Relaxed structures from a DFT study of interstitial Cl in amorphous InGaZnO4

They can include metastable forms and reference structures, such as a clean host or a free molecule. Learned potentials proposed many of the starting structures, and made any amorphous part.

A periodic cell (ClGa24In24O96Zn24, charge -1), relaxed in r2SCAN:
169
Lattice="12.9318 0 0 0 12.9318 0 0 0 12.9318" pbc="T T T"
O 11.119 1.635 0.11
In 7.759 3.499 0.137
O 4.604 8.615 0.146
In 6.393 7.163 0.328
Zn 2.747 9.043 0.252
Zn 11.148 6.079 0.382
O 0.179 6.257 0.432
O 7.939 1.392 0.488
O 1.614 11.864 0.501
O 2.535 1.55 0.651
Ga 3.323 5.464 0.714
O 7.782 5.557 0.653
O 5.063 0.947 0.812
Ga 1.471 3.038 0.88
O 1.032 9.103 0.951
Ga 0.206 10.79 1.033
In 5.596 10.182 1.159
O 4.956 5.877 1.328
In 11.053 3.274 1.515
Ga 8.694 11.545 1.556
Ga 0.609 7.5 1.735
Zn 10.43 8.581 1.746
Zn 2.627 12.79 1.803
O 2.264 4.4 1.858
O 6.816 8.613 1.881
O 6.86 11.794 1.882
O 0.06 2.634 1.977
O 8.964 3.353 1.975
O 10.865 5.338 2.226
O 4.073 11.325 2.283
O 9.554 10.155 2.392
In 8.743 5.466 2.495
O 9.658 12.833 2.487
In 8.45 1.49 2.753
O 1.943 6.771 2.75
O 12.16 8.094 2.836
O 12.601 11.039 2.766
In 5.302 0.119 2.873
Zn 5.357 5.47 3.089
O 9.373 7.428 3.104
O 6.474 1.797 3.179
O 3.087 0.73 3.41
Ga 1.515 5.058 3.465
In 7.989 8.963 3.545
Zn 10.867 11.609 3.471
O 2.411 9.175 3.565
Ga 0.015 2.35 3.825
O 11.143 2.727 3.829
O 7.14 5.046 3.777
Zn 0.442 9.603 3.797
Ga 3.693 10.465 3.926
Zn 3.255 2.56 3.953
In 11.16 6.558 3.995
O 4.569 3.881 4.121
O 1.52 3.327 4.245
O 5.399 9.77 4.171
O 4.658 6.841 4.31
O 12.818 5.37 4.429
Ga 2.865 7.555 4.366
O 0.281 0.728 4.628
In 6.474 3.109 4.769
O 5.437 12.52 4.935
Ga 2.003 0.201 5.035
O 8.557 2.223 4.974
O 9.491 5.163 4.956
O 8.242 10.374 4.983
Ga 10.043 3.341 5.134
O 2.346 5.832 5.079
O 2.7 11.447 5.124
O 7.211 7.605 5.259
Ga 5.387 8.317 5.334
O 10.729 11.931 5.357
Ga 7.641 5.777 5.532
Zn 6.515 11.041 5.531
Zn 4.227 5.257 5.582
O 0.361 9.437 5.698
O 3.08 1.495 5.878
O 11.267 7.139 6.016
O 3.593 8.421 5.982
Ga 0.809 5.349 6.069
O 6.229 4.697 6.196
Zn 12.135 12.858 6.233
Ga 9.414 11.084 6.388
In 4.823 0.548 6.648
Zn 8.101 1.212 6.62
Zn 1.646 10.617 6.566
O 6.287 2.075 6.67
Ga 12.64 8.131 6.752
O 7.814 12.197 6.8
O 10.514 3.515 6.887
O 0.585 3.728 6.878
O 5.993 9.442 6.882
O 1.038 12.552 6.922
In 10.355 5.634 7.148
O 9.617 9.358 7.133
O 3.452 4.505 7.236
O 8.377 6.183 7.294
O 0.804 6.669 7.324
In 7.845 8.388 7.253
In 2.342 2.717 7.369
In 5.356 3.72 7.948
Cl 5.401 6.672 8.034
In 4.125 8.99 7.983
O 11.801 1.002 8.081
O 10.242 11.621 8.101
O 2.481 10.202 8.204
In 12.097 3.174 8.324
O 4.157 1.938 8.354
O 5.156 12.382 8.378
O 12.381 8.668 8.48
O 8.577 1.167 8.632
Zn 2.878 5.822 8.705
Zn 10.728 9.777 8.723
O 11.513 5.248 8.797
In 7.188 12.336 8.833
Ga 10.265 0.315 8.917
In 0.753 0.059 8.957
O 1.271 2.242 9.108
Zn 12.794 6.62 9.169
Zn 7.747 5.946 9.262
O 2.873 7.642 9.272
O 7.779 7.94 9.29
O 6.708 4.142 9.516
In 1.239 9.381 9.674
Ga 4.458 0.695 9.751
O 3.964 4.431 9.791
O 0.102 11.18 9.77
O 5.12 9.33 9.94
Zn 7.551 2.326 9.987
O 7.7 10.801 10.024
O 11.273 2.914 10.23
O 1.28 5.368 10.212
O 3.058 12.38 10.22
Ga 6.922 9.167 10.37
O 6.318 0.772 10.457
O 9.236 5.822 10.522
O 10.234 9.344 10.575
In 2.259 3.483 10.661
O 10.27 12.777 10.721
Ga 10.1 4.25 10.918
Ga 5.392 4.606 10.938
O 0.159 7.822 10.876
Zn 4.096 10.823 10.895
In 4.033 7.787 11.039
O 0.198 0.623 11.099
O 3.602 1.761 11.141
Zn 9.296 10.92 11.148
Zn 11.995 11.901 11.244
O 8.765 2.974 11.303
Zn 9.194 7.668 11.279
O 2.651 9.549 11.289
O 5.558 6.362 11.388
Ga 12.182 2.176 11.66
Ga 1.032 6.429 11.731
Zn 11.72 8.907 11.791
In 2.108 0.28 11.898
O 7.512 8.476 11.97
O 0.723 3.196 12.125
O 5.864 3.325 12.184
Zn 9.527 0.846 12.337
O 5.386 11.273 12.269
O 3.34 3.97 12.533
O 2.686 6.787 12.485
O 10.88 4.376 12.575
In 6.578 12.922 12.583
O 11.854 10.659 12.682
O 8.617 11.861 12.679
Ga 4.311 2.341 12.81
O 10.504 7.815 12.922

A periodic cell (ClGa24In24O96Zn24, charge -1), relaxed in HSE06:
169
Lattice="12.9318 0 0 0 12.9318 0 0 0 12.9318" pbc="T T T"
O 11.108 1.651 0.097
In 7.736 3.491 0.145
O 4.619 8.614 0.147
Zn 2.754 9.027 0.236
In 6.384 7.158 0.33
Zn 11.173 6.08 0.398
O 0.189 6.301 0.417
O 7.917 1.393 0.493
O 1.623 11.879 0.49
O 2.517 1.551 0.629
Ga 3.321 5.46 0.713
O 7.758 5.541 0.671
O 5.04 0.942 0.821
Ga 1.472 3.051 0.866
O 1.065 9.119 0.989
Ga 0.229 10.798 1.029
In 5.599 10.171 1.182
O 4.945 5.882 1.333
In 11.047 3.276 1.509
Ga 8.676 11.546 1.565
Ga 0.618 7.515 1.742
Zn 10.427 8.581 1.745
Zn 2.676 12.808 1.77
O 2.238 4.421 1.856
O 6.816 8.611 1.889
O 6.852 11.789 1.901
O 0.052 2.643 1.957
O 8.964 3.346 1.966
O 10.856 5.334 2.233
O 4.081 11.319 2.301
O 9.539 10.153 2.382
In 8.744 5.46 2.489
O 9.639 12.84 2.481
In 8.446 1.497 2.748
O 1.926 6.777 2.774
O 12.154 8.088 2.829
O 12.594 11.036 2.751
In 5.308 0.105 2.896
Zn 5.363 5.465 3.089
O 9.37 7.419 3.097
O 6.484 1.77 3.204
O 3.105 0.74 3.406
Zn 10.86 11.611 3.449
Ga 1.503 5.061 3.471
In 7.998 8.949 3.543
O 2.407 9.166 3.61
Ga 0.011 2.34 3.797
O 11.145 2.727 3.821
O 7.151 5.038 3.771
Zn 0.439 9.612 3.802
Ga 3.68 10.464 3.94
Zn 3.245 2.572 3.965
In 11.161 6.561 3.987
O 4.584 3.87 4.125
O 1.503 3.323 4.23
O 5.374 9.76 4.194
O 4.66 6.829 4.311
O 12.814 5.381 4.44
Ga 2.871 7.54 4.38
O 0.29 0.727 4.606
In 6.485 3.111 4.761
O 9.493 5.165 4.946
Ga 2.012 0.212 5.005
O 8.563 2.228 4.973
O 8.229 10.357 4.975
O 5.424 12.509 4.951
Ga 10.046 3.347 5.122
O 2.35 5.812 5.081
O 2.681 11.457 5.123
O 7.21 7.595 5.258
Ga 5.386 8.303 5.34
O 10.705 11.93 5.338
Ga 7.651 5.772 5.526
Zn 6.504 11.021 5.535
Zn 4.236 5.25 5.583
O 0.326 9.48 5.703
O 3.065 1.488 5.896
O 11.249 7.168 5.992
O 3.606 8.367 6.006
Ga 0.81 5.357 6.073
O 6.255 4.683 6.193
Zn 12.128 12.838 6.196
Ga 9.405 11.08 6.379
In 4.816 0.556 6.646
Zn 8.085 1.197 6.608
O 6.279 2.071 6.648
Zn 1.628 10.642 6.581
Ga 12.62 8.159 6.74
O 7.818 12.183 6.806
O 10.537 3.543 6.862
O 0.615 3.752 6.913
O 5.988 9.414 6.89
O 0.996 12.558 6.935
In 10.37 5.654 7.117
O 9.586 9.367 7.138
O 3.487 4.487 7.243
In 7.837 8.375 7.245
O 8.396 6.182 7.281
O 0.786 6.706 7.286
In 2.356 2.721 7.388
In 5.378 3.703 7.932
Cl 5.425 6.644 8.038
In 4.123 8.957 7.989
O 11.761 1.042 8.093
O 10.271 11.625 8.078
O 2.489 10.168 8.191
In 12.083 3.211 8.317
O 4.173 1.94 8.356
O 5.168 12.406 8.364
O 12.388 8.699 8.47
O 8.556 1.144 8.638
O 11.534 5.281 8.745
Zn 2.939 5.802 8.73
Zn 10.712 9.769 8.719
In 7.176 12.325 8.83
In 0.656 0.113 8.935
Ga 10.244 0.303 8.914
O 1.274 2.239 9.105
Zn 12.831 6.634 9.143
Zn 7.769 5.941 9.246
O 2.906 7.621 9.276
O 7.78 7.936 9.272
O 6.697 4.122 9.509
In 1.249 9.412 9.674
Ga 4.468 0.698 9.76
O 3.954 4.415 9.813
O 0.151 11.221 9.785
O 5.133 9.308 9.941
Zn 7.546 2.309 10.002
O 7.69 10.795 10.014
O 11.276 2.96 10.23
O 1.287 5.377 10.218
O 3.149 12.361 10.293
Ga 6.932 9.151 10.362
O 6.312 0.759 10.476
O 9.244 5.814 10.516
O 10.224 9.351 10.577
In 2.246 3.488 10.673
O 10.27 12.766 10.716
Ga 10.082 4.246 10.948
Ga 5.398 4.598 10.928
O 0.18 7.848 10.858
Zn 4.139 10.795 10.933
In 4.047 7.78 11.04
O 0.194 0.647 11.096
O 3.579 1.777 11.13
Zn 9.278 10.929 11.145
Zn 12.005 11.912 11.248
O 8.744 2.984 11.319
Zn 9.199 7.659 11.29
O 2.667 9.528 11.279
O 5.548 6.347 11.397
Ga 12.175 2.196 11.654
Ga 1.046 6.457 11.718
Zn 11.715 8.908 11.781
In 2.1 0.278 11.874
O 7.507 8.446 11.959
O 0.711 3.211 12.121
O 5.844 3.33 12.195
O 5.43 11.249 12.307
Zn 9.525 0.822 12.366
O 2.696 6.787 12.485
O 3.309 3.954 12.559
O 10.872 4.382 12.591
In 6.562 12.924 12.605
O 11.889 10.655 12.672
O 8.615 11.87 12.692
Ga 4.292 2.332 12.8
O 10.51 7.811 12.919
